Relaxed structures from a DFT study of an S vacancy near the interface of amorphous Al2O3 on monolayer MoS2

They can include metastable forms and reference structures, such as a clean host or a free molecule. Learned potentials proposed many of the starting structures, and made any amorphous part.

A periodic cell (Al120H16Mo32O188S63, charge -1, net moment 1 μB), relaxed in HSE06+D3(BJ):
419
Lattice="12.6898 10.9897 0 -12.6898 10.9897 0 0 0 19.6064" pbc="T T T"
S 0.452 7.242 1.544
S 0.408 1.75 1.628
S -4.321 4.49 1.554
S -1.138 4.49 1.558
S 2.026 4.492 1.581
S -5.91 7.242 1.557
S 3.647 7.237 1.56
S -2.738 7.25 1.553
S 6.876 7.257 1.605
S 8.39 9.934 1.607
S 11.457 9.927 1.634
S -10.67 9.977 1.586
S -7.484 9.995 1.554
S -4.317 9.997 1.559
S -1.173 9.996 1.576
S 2.046 9.986 1.577
S 5.228 9.978 1.584
S -9.068 12.746 1.557
S 3.617 12.742 1.562
S 6.788 12.727 1.566
S 9.953 12.72 1.584
S -5.889 12.763 1.559
S -2.731 12.765 1.585
S 0.411 12.767 1.625
S -7.471 15.496 1.562
S -1.182 15.538 1.586
S 2.002 15.492 1.589
S 5.19 15.483 1.555
S -4.262 15.561 1.594
S 0.358 18.221 1.595
S 3.601 18.226 1.555
Mo -2.732 3.588 3.099
Mo 0.439 3.595 3.129
Mo 3.625 3.584 3.101
Mo -4.32 6.323 3.088
Mo -1.14 6.332 3.08
Mo 2.041 6.333 3.091
Mo 5.223 6.324 3.112
Mo -9.063 9.064 3.092
Mo -5.9 9.078 3.094
Mo -2.74 9.077 3.106
Mo 0.428 9.069 3.087
Mo 3.632 9.061 3.102
Mo 6.804 9.072 3.147
Mo -10.654 11.832 3.101
Mo -7.482 11.831 3.09
Mo -4.321 11.827 3.099
Mo -1.156 11.818 3.12
Mo 2.03 11.833 3.1
Mo 5.197 11.824 3.105
Mo 8.358 11.815 3.121
Mo 11.528 11.807 3.138
Mo -5.889 14.591 3.108
Mo -2.725 14.601 3.135
Mo 0.425 14.595 3.142
Mo 3.607 14.572 3.103
Mo 6.78 14.57 3.097
Mo 2.016 17.325 3.108
Mo 5.192 17.313 3.094
Mo 0.41 20.051 3.117
Mo 9.908 9.086 3.233
Mo -4.262 17.347 3.17
Mo -1.176 17.298 3.184
S -4.321 4.497 4.633
S -1.153 4.528 4.626
S 2.042 4.512 4.644
S -5.906 7.242 4.628
S -2.729 7.238 4.623
S 0.445 7.241 4.623
S 3.625 7.234 4.641
S -10.662 9.977 4.595
S -7.484 9.997 4.628
S -4.324 9.993 4.641
S -1.147 9.979 4.643
S 2.02 9.976 4.595
S -9.062 12.738 4.625
S -5.902 12.749 4.636
S -2.738 12.743 4.64
S 3.613 12.739 4.631
S 6.773 12.75 4.646
S 9.946 12.753 4.64
S -7.48 15.484 4.641
S 5.196 15.485 4.635
S 3.615 18.231 4.637
S 0.446 1.751 4.654
S 6.801 7.229 4.681
S 5.19 9.997 4.654
S 8.347 10.025 4.724
S 0.44 12.738 4.653
S -4.318 15.506 4.679
S -1.139 15.507 4.685
S 2.033 15.505 4.651
S -2.715 18.242 4.712
S 0.447 18.236 4.673
S -1.132 20.985 4.7
H -10.669 10.624 6.592
H 1.994 10.666 6.611
H -4.325 6.972 6.778
H -4.326 17.928 6.777
H -3.795 12.627 6.956
H 9.047 12.824 7.019
O -1.279 3.486 7.33
H -9.471 13.284 7.342
H 3.213 13.282 7.337
O -1.284 14.452 7.313
O 2.254 2.599 7.386
O 2.256 13.605 7.384
O -10.419 10.866 7.494
O 2.249 10.907 7.511
O -1.017 6.551 7.705
O -4.145 6.886 7.722
O -2.113 9.127 7.702
O -1.019 17.48 7.736
O -4.161 17.846 7.725
O -2.118 20.067 7.69
O -0.37 11.622 7.828
O -3.325 12.532 7.784
O -7.956 13.011 7.8
O 4.741 13.033 7.796
O -0.342 0.612 7.851
O 0.758 8.875 7.886
O 9.46 12.589 7.851
O 0.748 19.837 7.889
O -6.055 15.543 8.02
O 6.679 15.552 8.012
O 3.861 4.774 8.115
Al -0.663 4.859 8.128
O 1.09 5.32 8.075
Al -1.562 12.955 8.057
O 3.912 15.798 8.072
O 1.1 16.296 8.066
Al -1.448 2 8.15
Al -2.43 7.527 8.202
Al -0.672 9.865 8.247
Al -0.646 15.78 8.176
Al -2.434 18.467 8.194
Al -0.688 20.826 8.236
Al 1.336 1.284 8.251
Al 0.777 7.119 8.309
O 2.735 7.564 8.337
Al 1.295 12.319 8.267
Al 0.752 18.082 8.309
O 2.744 18.542 8.325
O -8.101 9.892 8.427
O 4.557 9.897 8.43
Al -7.432 14.579 8.415
Al 5.292 14.598 8.402
Al 2.282 15.067 8.425
Al 2.216 4.034 8.479
Al -10.198 9.337 8.485
Al 2.504 9.367 8.487
Al -5.54 6.075 8.615
O -7.043 7.138 8.591
O 5.616 7.128 8.588
Al -5.566 17.053 8.611
Al -7.501 11.589 8.709
Al 5.187 11.598 8.689
Al 3.964 6.4 8.771
Al 3.993 17.412 8.767
O 6.854 12.061 9.127
O 0.506 2.741 9.229
O -5.838 12.065 9.159
O 0.513 13.74 9.249
Al -7.154 8.729 9.375
Al 5.516 8.721 9.365
Al -4.094 12.398 9.415
Al 8.579 12.379 9.402
O -10.34 12.067 9.69
O 2.312 12.096 9.708
O -1.975 12.901 9.798
O -1.842 1.911 9.905
O -1.1 4.792 9.858
O -2.562 7.191 9.903
O -1.09 15.693 9.897
O -2.564 18.128 9.897
O 0.239 7.294 10.009
O -0.631 9.937 10.04
O 0.235 18.248 10.018
O -0.656 20.875 10.023
O 2.719 14.79 10.109
O 2.652 3.739 10.161
O 6.874 9.349 10.236
O -10.532 9.623 10.249
O -3.353 10.976 10.173
O 9.37 11 10.164
O -7.417 14.366 10.206
O 5.308 14.398 10.198
O -5.067 6.185 10.318
O -5.801 9.332 10.266
O 2.157 9.656 10.251
O -5.093 17.17 10.313
O 3.72 6.142 10.529
O -7.822 11.512 10.516
O 4.865 11.552 10.487
O 3.749 17.158 10.525
Al 1.709 13.479 10.636
O 8.052 13.551 10.631
Al 1.637 2.377 10.663
Al -0.877 3.221 10.665
Al -1.145 6.361 10.749
O -4.649 13.553 10.651
Al -0.853 14.045 10.676
Al -1.148 17.279 10.737
Al -1.589 11.251 10.786
Al 11.211 11.26 10.805
Al 6.238 12.912 10.847
O -8.045 8.576 10.885
O 4.641 8.565 10.884
Al 0.585 8.82 10.911
Al 3.143 11.138 10.938
Al -6.455 12.902 10.86
Al 0.57 19.791 10.908
Al -9.554 11.104 10.952
Al 4.017 4.432 11.112
Al -4.466 10.066 11.123
Al 8.235 10.073 11.076
Al 4.055 15.46 11.112
Al -3.725 7.124 11.323
Al -3.728 18.086 11.307
O 0.105 0.966 11.39
O -0.157 12.174 11.379
Al 3.433 7.536 11.631
Al 3.426 18.55 11.632
Al 5.641 9.95 11.728
Al -7.058 9.953 11.739
O 0.524 3.249 11.838
Al -5.816 5.598 11.788
O 9.182 8.797 11.808
O 0.592 14.296 11.824
Al -5.836 16.585 11.787
O -3.501 8.806 11.853
O -2.1 3.498 12.022
O -5.625 11.157 12.004
O 7.073 11.157 11.978
O -2.083 14.415 12.044
O -2.43 6.193 12.095
O 1.774 7.91 12.124
O -10.076 12.64 12.15
O 2.596 12.665 12.119
Al -3.819 14.096 12.071
Al 8.872 14.097 12.058
O -2.449 17.133 12.084
O 1.762 18.895 12.13
O -0.104 5.686 12.244
O 5.335 4.957 12.292
O -0.616 8.414 12.32
O 5.353 15.961 12.301
O -0.117 16.684 12.266
O -0.624 19.411 12.335
O -8.78 10.332 12.429
O 3.925 10.367 12.402
O -2.086 10.809 12.5
O 10.636 10.816 12.492
O 2.893 4.366 12.637
O -6.802 13.261 12.619
O 5.901 13.264 12.606
O 2.913 15.373 12.629
O -4.952 4.299 12.668
O -4.917 6.776 12.742
O 7.769 6.773 12.733
O -4.961 15.29 12.67
Al 0.752 1.545 12.911
Al 0.715 12.601 12.867
Al -2.112 9.108 13.048
Al -2.142 20.091 12.996
Al 1.023 4.426 13.095
Al -1.717 4.908 13.079
Al 0.475 7.151 13.119
Al 1.032 15.445 13.102
Al -1.713 15.86 13.068
Al 0.458 18.152 13.131
O -6.466 9.02 13.17
O 6.223 9.016 13.154
O -3.867 12.78 13.206
O 8.845 12.778 13.189
O 4.026 7.126 13.307
O 4.023 18.129 13.309
Al -5.596 12.23 13.611
Al 7.109 12.229 13.594
Al -9.477 13.689 13.616
Al 3.205 13.7 13.609
O 1.38 11.038 13.678
Al -2.36 12.042 13.692
Al 10.339 12.027 13.702
Al -6.588 14.791 13.68
Al 6.109 14.791 13.679
Al 3.121 10.83 13.831
O -11.277 11.022 13.776
Al -9.542 10.83 13.87
Al 3.41 5.584 13.998
Al 3.417 16.586 13.999
O -0.678 1.548 14.084
O 1.488 2.853 14.135
Al -4.547 5.699 14.094
O 1.579 5.875 14.123
Al -7.767 8.411 14.148
Al 4.925 8.408 14.134
O -0.683 12.54 14.085
O 1.487 13.854 14.129
Al -4.54 16.677 14.078
O 1.584 16.874 14.133
O -0.486 4.341 14.303
O -3.024 4.769 14.294
O -0.482 15.328 14.308
O -3.024 15.73 14.287
O 9.478 8.652 14.435
O 4.354 3.872 14.473
O -3.218 8.633 14.465
O 4.358 14.856 14.472
O -0.585 7.138 14.645
O 3.722 12.275 14.631
Al -5.19 9.14 14.741
Al 7.512 9.138 14.727
O -8.942 12.282 14.657
O -0.589 18.134 14.668
O -5.731 10.896 14.79
O 6.97 10.895 14.769
O -5.806 13.593 14.812
O 6.9 13.591 14.799
O -6.101 16.224 14.783
O 6.588 16.22 14.789
O -9.009 9.507 14.926
O 3.665 9.505 14.881
O -0.979 9.745 14.856
O -0.967 20.746 14.931
Al 0.261 10.953 15.03
Al -12.409 10.939 15.102
O -2.894 11.419 15.201
O 9.789 11.42 15.204
Al -0.084 2.824 15.383
Al -0.082 13.813 15.383
O -6.647 8.24 15.475
O 6.042 8.251 15.462
Al 0.069 5.638 15.653
O -4.189 6.537 15.701
Al -2.538 7.122 15.739
Al 0.069 16.623 15.662
O -4.176 17.529 15.674
Al -2.519 18.102 15.726
O 3.662 5.854 15.789
O 3.671 16.847 15.788
Al -2.759 4.339 16.022
Al -0.132 8.376 15.951
Al -2.646 9.792 16
Al 10.054 9.79 16.002
Al -2.758 15.321 16.018
Al -0.135 19.364 15.991
O 1.173 9.617 16.082
O -1.871 2.811 16.227
Al 4.445 4.326 16.235
O 0.53 12.262 16.221
O -1.866 13.795 16.23
Al 4.439 15.31 16.236
O 1.178 20.598 16.161
O 0.527 1.288 16.253
O -1.662 5.667 16.384
O -4.428 9.619 16.407
O 8.264 9.614 16.393
Al -8.588 12.42 16.404
Al 4.097 12.41 16.375
O -1.661 16.643 16.383
O 0.694 4.112 16.469
Al -9.79 9.524 16.501
Al 2.889 9.52 16.459
O 0.696 15.093 16.473
Al -5.571 5.489 16.569
O 0.983 7.002 16.589
Al -5.604 11.004 16.626
Al 7.089 10.999 16.609
Al -5.646 13.733 16.571
Al 7.042 13.727 16.561
Al -5.565 16.485 16.557
O 0.984 17.978 16.607
O -1.768 8.348 16.736
Al -2.818 12.373 16.67
Al 9.867 12.375 16.671
O 3.38 3.009 16.807
O -4.332 4.113 16.762
O 5.752 12.289 16.839
O 3.377 13.984 16.794
O -4.331 15.107 16.759
O -1.786 19.322 16.751
O -6.934 12.295 16.871
O -6.757 15.07 17.028
O 5.93 15.06 17.026
Al 2.655 6.613 17.076
Al 5.594 8.071 17.149
O -4.51 12.419 17.125
O 8.173 12.416 17.121
Al 2.661 17.595 17.083
Al -7.096 8.062 17.162
O -9.666 11.188 17.196
O 3.024 11.175 17.164
O -9.029 8.129 17.293
O 3.655 8.138 17.267
O -2.1 10.969 17.458
O 10.581 10.975 17.465
Al 1.995 3.822 17.601
O -6.343 6.636 17.637
O 6.349 6.645 17.62
Al 1.383 11.77 17.649
Al 1.998 14.796 17.599
O -6.718 9.765 17.676
O 5.975 9.77 17.665
Al -11.31 11.784 17.685
H -1.332 10.817 18.035
H 11.346 10.835 18.05
O 2.646 5.292 18.171
O 2.67 16.259 18.162
H -7.173 10.172 18.417
H 5.517 10.181 18.401
O 1.557 13.335 18.539
O 1.56 2.369 18.556
O -12.346 10.808 18.635
O 0.372 10.761 18.593
H 0.666 10.197 19.305
H 0.615 21.205 19.333
H 1.051 2.375 19.385
H 1.045 13.338 19.366

A periodic cell (Al120H16Mo32O188S63, charge -2, net moment 2 μB), relaxed in HSE06+D3(BJ):
419
Lattice="12.6898 10.9897 0 -12.6898 10.9897 0 0 0 19.6064" pbc="T T T"
S -4.283 4.475 1.549
S -2.704 7.236 1.55
S 0.484 7.232 1.544
S 5.226 15.475 1.546
S 0.453 1.739 1.633
S -1.1 4.477 1.556
S 2.066 4.484 1.587
S -5.872 7.231 1.552
S 3.679 7.229 1.566
S 6.902 7.239 1.626
S 8.44 9.911 1.62
S -10.627 9.98 1.59
S -7.444 9.989 1.554
S -4.282 9.985 1.557
S -1.144 9.982 1.573
S 2.07 9.98 1.571
S 5.252 9.973 1.578
S -9.026 12.744 1.565
S -2.702 12.75 1.58
S 3.643 12.736 1.551
S 6.823 12.712 1.56
S 9.992 12.702 1.584
S -5.854 12.754 1.567
S 0.432 12.763 1.622
S -7.432 15.493 1.583
S 2.03 15.496 1.574
S -4.246 15.555 1.612
S -1.155 15.561 1.596
S 0.396 18.24 1.591
S 3.639 18.225 1.551
S -1.18 20.898 1.635
Mo -2.695 3.575 3.096
Mo 0.476 3.587 3.13
Mo 3.661 3.578 3.113
Mo -4.285 6.309 3.083
Mo -1.108 6.32 3.078
Mo 2.069 6.327 3.095
Mo 5.245 6.324 3.131
Mo -9.02 9.06 3.092
Mo -5.862 9.065 3.091
Mo -2.708 9.061 3.103
Mo 0.456 9.06 3.086
Mo 3.655 9.06 3.101
Mo 6.821 9.074 3.147
Mo -10.609 11.827 3.109
Mo -7.443 11.82 3.096
Mo -4.285 11.81 3.101
Mo -1.129 11.804 3.116
Mo 2.055 11.83 3.092
Mo 5.222 11.82 3.096
Mo 8.394 11.803 3.119
Mo 11.572 11.795 3.139
Mo -5.855 14.571 3.126
Mo -2.695 14.578 3.131
Mo 0.455 14.594 3.131
Mo 3.638 14.568 3.088
Mo 6.814 14.558 3.088
Mo 2.054 17.328 3.103
Mo 5.229 17.303 3.087
Mo 0.465 20.055 3.13
Mo 9.977 9.074 3.245
Mo -4.279 17.312 3.229
Mo -1.12 17.332 3.198
S -4.288 4.482 4.627
S -1.12 4.518 4.624
S 2.073 4.508 4.649
S -5.869 7.227 4.623
S -2.697 7.222 4.621
S 0.472 7.234 4.623
S 3.643 7.238 4.648
S -10.608 9.977 4.609
S -7.442 9.984 4.63
S -4.288 9.976 4.641
S -1.117 9.967 4.641
S 2.045 9.977 4.592
S -9.019 12.731 4.634
S -5.864 12.726 4.646
S -2.703 12.727 4.639
S 0.467 12.737 4.643
S 3.639 12.739 4.619
S 6.803 12.739 4.638
S 9.984 12.738 4.634
S 2.064 15.5 4.636
S 5.227 15.473 4.623
S 3.656 18.223 4.632
S 0.484 1.745 4.656
S 6.795 7.251 4.709
S 5.212 10.001 4.65
S 8.371 10.011 4.717
S -4.278 15.449 4.704
S -7.448 15.477 4.655
S -1.113 15.498 4.669
S -2.692 18.228 4.731
S 0.5 18.237 4.683
S -1.085 20.983 4.71
H -10.652 10.683 6.602
H 2.005 10.667 6.605
H -4.338 6.968 6.782
H -4.296 17.912 6.772
H 8.894 12.55 6.943
H -3.792 12.638 6.948
O -1.283 3.468 7.308
H -9.483 13.28 7.344
H 3.202 13.276 7.341
O -1.286 14.457 7.327
O 2.249 2.612 7.394
O 2.246 13.599 7.39
O -10.453 10.902 7.524
O 2.231 10.896 7.517
O -1.024 6.497 7.739
O -4.154 6.875 7.725
O -2.121 9.089 7.717
O -1.017 17.492 7.746
O -4.147 17.858 7.725
O -2.126 20.09 7.735
O -0.383 0.63 7.842
O -0.385 11.612 7.839
O -3.325 12.532 7.777
O 9.361 12.528 7.778
O -7.953 13.04 7.803
O 4.734 13.038 7.814
O 0.736 8.857 7.901
O 0.736 19.85 7.904
Al -1.571 1.968 8.046
O -6.021 15.558 8.025
O 6.672 15.555 8.019
O 3.903 4.815 8.072
O 1.094 5.314 8.074
Al -1.566 12.956 8.057
O 3.91 15.804 8.064
O 1.098 16.302 8.072
Al -0.652 4.793 8.176
Al -2.434 7.486 8.208
Al -0.65 15.788 8.178
Al -2.433 18.48 8.201
Al 1.282 1.327 8.271
Al 0.746 7.099 8.315
O 2.733 7.568 8.337
Al -0.692 9.853 8.254
Al 1.282 12.312 8.271
Al 0.744 18.09 8.306
O 2.738 18.56 8.329
Al -0.691 20.849 8.253
Al 2.277 4.081 8.422
O -8.095 9.919 8.401
O 4.571 9.914 8.429
Al -7.404 14.604 8.404
Al 5.289 14.602 8.409
Al 2.284 15.071 8.413
Al -10.223 9.356 8.481
Al 2.476 9.357 8.488
Al -5.552 6.078 8.619
O 5.636 7.149 8.588
O -7.05 7.15 8.576
Al -5.547 17.073 8.611
Al -7.488 11.609 8.69
Al 5.196 11.607 8.704
Al 3.985 6.43 8.762
Al 3.988 17.42 8.754
O -5.831 12.085 9.152
O 6.855 12.08 9.158
O 0.501 2.75 9.256
Al -7.162 8.747 9.346
O 0.501 13.728 9.26
Al 5.521 8.74 9.364
Al -4.083 12.41 9.413
Al 8.603 12.409 9.417
O -10.398 12.094 9.718
O 2.3 12.09 9.712
O -1.996 1.919 9.79
O -1.991 12.906 9.8
O -1.099 4.705 9.897
O -2.572 7.139 9.906
O -1.087 15.698 9.902
O -2.559 18.138 9.907
O 0.217 7.268 10.021
O -0.648 9.93 10.049
O 0.23 18.259 10.019
O 2.711 3.804 10.108
O 2.718 14.788 10.096
O -0.643 20.925 10.051
O -5.814 9.347 10.246
O -10.545 9.65 10.246
O -3.359 10.976 10.167
O 9.327 10.979 10.181
O -7.391 14.403 10.201
O 5.31 14.414 10.21
O -5.1 6.186 10.328
O 6.866 9.354 10.26
O 2.138 9.647 10.253
O -5.083 17.186 10.32
O 3.744 6.169 10.522
O -7.832 11.549 10.49
O 4.855 11.553 10.504
O 3.755 17.159 10.513
Al 1.703 2.496 10.639
Al 1.712 13.482 10.638
Al -0.864 3.051 10.677
Al -1.158 6.286 10.743
O -4.643 13.563 10.65
O 8.041 13.558 10.658
Al -0.853 14.042 10.677
Al -1.144 17.283 10.742
Al 11.085 11.248 10.79
Al -1.601 11.25 10.788
Al -6.449 12.92 10.847
O -8.062 8.604 10.851
O 4.63 8.583 10.875
Al 0.56 8.803 10.913
Al -9.556 11.132 10.933
Al 3.129 11.132 10.94
Al 6.237 12.92 10.864
Al 0.564 19.796 10.91
Al 4.051 4.471 11.11
Al -4.475 10.063 11.108
Al 8.21 10.067 11.121
Al 4.05 15.458 11.109
Al -3.734 7.098 11.321
Al -3.719 18.093 11.318
O -0.19 1.195 11.391
O -0.183 12.177 11.392
Al 3.422 7.559 11.624
Al 3.428 18.562 11.602
Al -7.067 9.963 11.721
Al 5.62 9.962 11.729
O 0.584 3.308 11.827
Al -5.84 5.598 11.806
O -3.51 8.792 11.827
O 9.179 8.796 11.837
O 0.592 14.295 11.828
Al -5.823 16.595 11.79
O -2.09 3.429 12.049
O -5.631 11.163 11.988
O 7.05 11.168 12.001
O -2.079 14.423 12.05
O -2.454 6.142 12.092
O 1.759 7.907 12.123
O -10.108 12.666 12.124
O 2.58 12.655 12.124
Al -3.815 14.104 12.071
Al 8.862 14.103 12.081
O -2.44 17.139 12.091
O 1.768 18.907 12.113
O 5.346 4.977 12.303
O -0.122 5.695 12.265
O -0.626 8.427 12.341
O 5.323 15.974 12.335
O -0.105 16.687 12.269
O -0.617 19.415 12.341
O 3.901 10.349 12.402
O -8.785 10.366 12.403
O -2.108 10.805 12.503
O 10.586 10.804 12.51
O 2.907 4.382 12.626
O -6.804 13.27 12.607
O 5.869 13.278 12.625
O 2.92 15.348 12.611
O -4.97 4.302 12.676
O -4.923 6.778 12.747
O 7.776 6.776 12.746
O -4.958 15.294 12.671
Al 0.702 1.616 12.872
Al 0.712 12.603 12.869
Al -2.14 9.103 13.029
Al -2.13 20.088 13.032
Al 1.026 4.457 13.105
Al -1.721 4.869 13.077
Al 0.457 7.16 13.13
O -6.477 9.029 13.149
Al 1.049 15.445 13.104
Al -1.706 15.865 13.073
Al 0.487 18.151 13.128
O 6.216 9.023 13.155
O -3.868 12.783 13.2
O 8.813 12.782 13.21
O 4.021 7.138 13.298
O 4.034 18.149 13.254
Al -5.598 12.234 13.597
Al 7.08 12.238 13.613
Al -9.494 13.701 13.609
Al 3.21 13.706 13.629
O -11.321 11.044 13.688
O 1.366 11.037 13.686
Al -2.366 12.043 13.695
Al 10.319 12.043 13.699
Al -6.592 14.795 13.679
Al 6.068 14.799 13.728
Al -9.579 10.833 13.836
Al 3.105 10.825 13.829
Al 3.414 5.596 13.992
Al 3.488 16.577 13.954
O -0.694 1.558 14.094
O 1.478 2.87 14.133
Al -4.542 5.686 14.086
O 1.583 5.892 14.124
Al -7.771 8.409 14.131
Al 4.917 8.413 14.134
O -0.69 12.546 14.09
O 1.482 13.853 14.136
Al -4.543 16.676 14.087
O 1.626 16.865 14.12
O -0.487 4.346 14.314
O -3.031 4.735 14.296
O -0.475 15.339 14.317
O -3.023 15.736 14.289
O 4.348 3.87 14.472
O -3.231 8.646 14.452
O 9.482 8.619 14.463
O 4.313 14.882 14.529
O -8.977 12.279 14.635
O 3.735 12.26 14.613
O -0.597 7.142 14.663
Al -5.187 9.147 14.728
Al 7.496 9.143 14.738
O -0.532 18.144 14.667
O -5.727 10.901 14.775
O 6.955 10.895 14.785
O -5.807 13.594 14.802
O 6.867 13.589 14.82
O -6.106 16.222 14.784
O 6.593 16.229 14.782
O -9.025 9.512 14.89
O 3.656 9.501 14.881
O -0.992 9.758 14.889
O -0.984 20.751 14.902
Al -12.428 10.958 15.048
Al 0.256 10.955 15.043
O -2.903 11.433 15.206
O 9.781 11.428 15.208
Al -0.098 2.829 15.393
Al -0.091 13.815 15.384
O -6.647 8.264 15.46
O 6.032 8.254 15.466
Al 0.049 5.637 15.671
O -4.184 6.528 15.692
Al -2.543 7.122 15.746
Al 0.068 16.632 15.662
O 3.778 16.985 15.688
O -4.195 17.518 15.697
O 3.662 5.862 15.78
Al -2.558 18.128 15.753
Al -2.792 4.342 16.035
Al -0.144 8.381 15.966
Al -2.647 9.802 16
Al 10.056 9.806 16.008
Al -2.765 15.333 16.021
Al -0.127 19.37 15.976
O 1.171 9.61 16.078
O 1.183 20.6 16.088
O 0.527 1.281 16.232
O -1.886 2.819 16.241
Al 4.428 4.328 16.237
O 0.53 12.267 16.229
O -1.871 13.807 16.236
O -1.68 5.661 16.393
O -4.43 9.624 16.399
O 8.265 9.616 16.396
Al -8.601 12.422 16.38
Al 4.105 12.387 16.356
Al 4.3 15.399 16.397
O -1.67 16.668 16.371
O 0.681 4.111 16.482
Al -9.793 9.543 16.474
Al 2.884 9.511 16.46
O 0.672 15.102 16.497
Al -5.611 5.484 16.555
O 0.972 6.997 16.602
Al -5.609 11.006 16.615
Al 7.084 11.001 16.625
Al -5.657 13.73 16.562
Al 6.996 13.734 16.58
Al -5.581 16.476 16.563
O 1.008 17.965 16.628
O -1.785 8.349 16.745
Al -2.827 12.383 16.676
Al 9.85 12.383 16.678
O -1.77 19.337 16.75
O 3.366 3.004 16.793
O -4.37 4.115 16.771
O -6.946 12.294 16.842
O 3.331 13.908 16.761
O -4.339 15.102 16.756
O 5.746 12.28 16.86
O -6.769 15.062 17.022
O 5.873 15.073 17.017
Al 2.717 17.63 16.968
Al 2.65 6.609 17.073
Al -7.093 8.081 17.147
O -4.522 12.42 17.123
O 8.159 12.424 17.128
Al 5.582 8.066 17.155
O -9.675 11.193 17.174
O 3.025 11.159 17.157
O 3.649 8.13 17.267
O -9.027 8.164 17.281
O -2.106 10.98 17.462
O 10.577 10.982 17.463
Al 1.988 3.812 17.605
O -6.358 6.647 17.623
O 6.328 6.634 17.617
Al 1.99 14.733 17.566
O -6.713 9.776 17.672
O 5.973 9.76 17.674
Al -11.319 11.78 17.671
Al 1.393 11.76 17.652
O 2.948 16.144 17.864
H -1.34 10.826 18.04
H 11.344 10.835 18.043
O 2.661 5.279 18.154
H 5.556 10.15 18.446
H -7.149 10.171 18.431
O 1.549 2.356 18.55
O 0.378 10.738 18.575
O -12.34 10.752 18.577
O 1.545 13.325 18.556
H 0.657 10.231 19.336
H 1.077 2.352 19.403
H 1.032 13.318 19.386
H 0.564 21.275 19.382
